Relaxed crystal structures

Ba2Fe2SiO7 (P21), relaxed in r2SCAN+U:
{"group": "P2_1", "cell": {"a": 8.287, "b": 8.286, "c": 5.534, "beta": 89.94}, "sites": [["Ba", "2a", 0.0912, 0.165, 0.5008], ["Ba", "2a", 0.4164, 0.8405, 0.5141], ["Fe", "2a", 0.7569, 0.0019, 0.0004], ["Fe", "2a", 0.6085, 0.6421, 0.9723], ["Si", "2a", 0.8899, 0.3608, 0.957], ["O", "2a", 0.7554, 0.4855, 0.8468], ["O", "2a", 0.8957, 0.3603, 0.2464], ["O", "2a", 0.6133, 0.6428, 0.2992], ["O", "2a", 0.8441, 0.1852, 0.8325], ["O", "2a", 0.0607, 0.4171, 0.8253], ["O", "2a", 0.6798, 0.8319, 0.8143], ["O", "2a", 0.4148, 0.5797, 0.8186]]}

Sr2Fe2GeO7 (P21), relaxed in r2SCAN+U:
{"group": "P2_1", "cell": {"a": 8.172, "b": 8.165, "c": 5.365, "beta": 89.23}, "sites": [["Sr", "2a", 0.0987, 0.162, 0.5002], ["Sr", "2a", 0.4237, 0.8418, 0.5193], ["Fe", "2a", 0.7543, -0.0035, 0.0022], ["Fe", "2a", 0.6045, 0.6405, 0.9703], ["Ge", "2a", 0.8914, 0.3535, 0.9542], ["O", "2a", 0.7442, 0.481, 0.8169], ["O", "2a", 0.8924, 0.3566, 0.2749], ["O", "2a", 0.6125, 0.6381, 0.3076], ["O", "2a", 0.8538, 0.1637, 0.8069], ["O", "2a", 0.0731, 0.4163, 0.7951], ["O", "2a", 0.6779, 0.8292, 0.8016], ["O", "2a", 0.4101, 0.5889, 0.8066]]}

Ra2Fe2GeO7 (P21), relaxed in r2SCAN+U:
{"group": "P2_1", "cell": {"a": 8.464, "b": 8.46, "c": 5.747, "beta": 89.81}, "sites": [["Ra", "2a", 0.0929, 0.166, 0.5031], ["Ra", "2a", 0.4192, 0.8403, 0.5137], ["Fe", "2a", 0.752, 0.0005, 0.0004], ["Fe", "2a", 0.607, 0.6432, 0.974], ["Ge", "2a", 0.8898, 0.3603, 0.965], ["O", "2a", 0.7501, 0.491, 0.8442], ["O", "2a", 0.8926, 0.3615, 0.2644], ["O", "2a", 0.6126, 0.6421, 0.2888], ["O", "2a", 0.841, 0.1766, 0.8315], ["O", "2a", 0.0693, 0.4203, 0.8264], ["O", "2a", 0.6777, 0.8311, 0.8248], ["O", "2a", 0.4156, 0.5822, 0.8283]]}

NaFeTiO4 (Pmc21), relaxed in r2SCAN+U:
{"group": "Pmc2_1", "cell": {"a": 2.97, "b": 10.727, "c": 9.185}, "sites": [["Na", "2a", 0, 0.4006, 0.756], ["Na", "2b", 0.5, 0.0951, 0.2409], ["Fe", "2a", 0, 0.8544, 0.418], ["Fe", "2a", 0, 0.3627, 0.433], ["Ti", "2b", 0.5, 0.6461, 0.5838], ["Ti", "2b", 0.5, 0.1376, 0.5609], ["O", "2a", 0, 0.9001, 0.1995], ["O", "2b", 0.5, 0.5966, 0.7906], ["O", "2a", 0, 0.2357, 0.1205], ["O", "2b", 0.5, 0.2716, 0.8915], ["O", "2a", 0, 0.5359, 0.5273], ["O", "2b", 0.5, 0.9689, 0.4781], ["O", "2a", 0, 0.1726, 0.4239], ["O", "2b", 0.5, 0.3173, 0.5754]]}

Ba2Fe2GeO7 (P212121), relaxed in r2SCAN+U:
{"group": "P2_12_12_1", "cell": {"a": 8.368, "b": 8.359, "c": 11.217}, "sites": [["Ba", "4a", 0.089, 0.1626, 0.507], ["Ba", "4a", 0.414, 0.8383, 0.5009], ["Fe", "4a", 0.7473, -0.0025, 0.2499], ["Fe", "4a", 0.6086, 0.6429, 0.2364], ["Ge", "4a", 0.893, 0.3582, 0.2319], ["O", "4a", 0.7573, 0.4951, 0.1689], ["O", "4a", 0.8935, 0.3578, 0.3854], ["O", "4a", 0.6127, 0.6389, 0.3979], ["O", "4a", 0.8369, 0.1745, 0.1635], ["O", "4a", 0.0757, 0.4119, 0.1618], ["O", "4a", 0.6705, 0.8317, 0.1558], ["O", "4a", 0.4188, 0.5778, 0.1581]]}

Ba2Fe2GeO7 (Cc), relaxed in r2SCAN+U:
{"group": "Cc", "cell": {"a": 8.687, "b": 11.081, "c": 8.692, "beta": 112.29}, "sites": [["Ba", "4a", 0.274, 0.0371, 0.025], ["Ba", "4a", 0.2196, 0.4608, 0.9778], ["Fe", "4a", -0.0071, 0.2406, 0.2572], ["Fe", "4a", 0.1108, 0.2248, 0.6379], ["Ge", "4a", 0.3827, 0.2796, 0.3684], ["O", "4a", 0.4918, 0.3492, 0.2582], ["O", "4a", 0.3914, 0.1242, 0.37], ["O", "4a", 0.0997, 0.3884, 0.6392], ["O", "4a", 0.4644, 0.353, 0.5638], ["O", "4a", 0.1796, 0.3391, 0.2725], ["O", "4a", 0.322, 0.1535, 0.7398], ["O", "4a", 0.0228, 0.141, 0.4355]]}
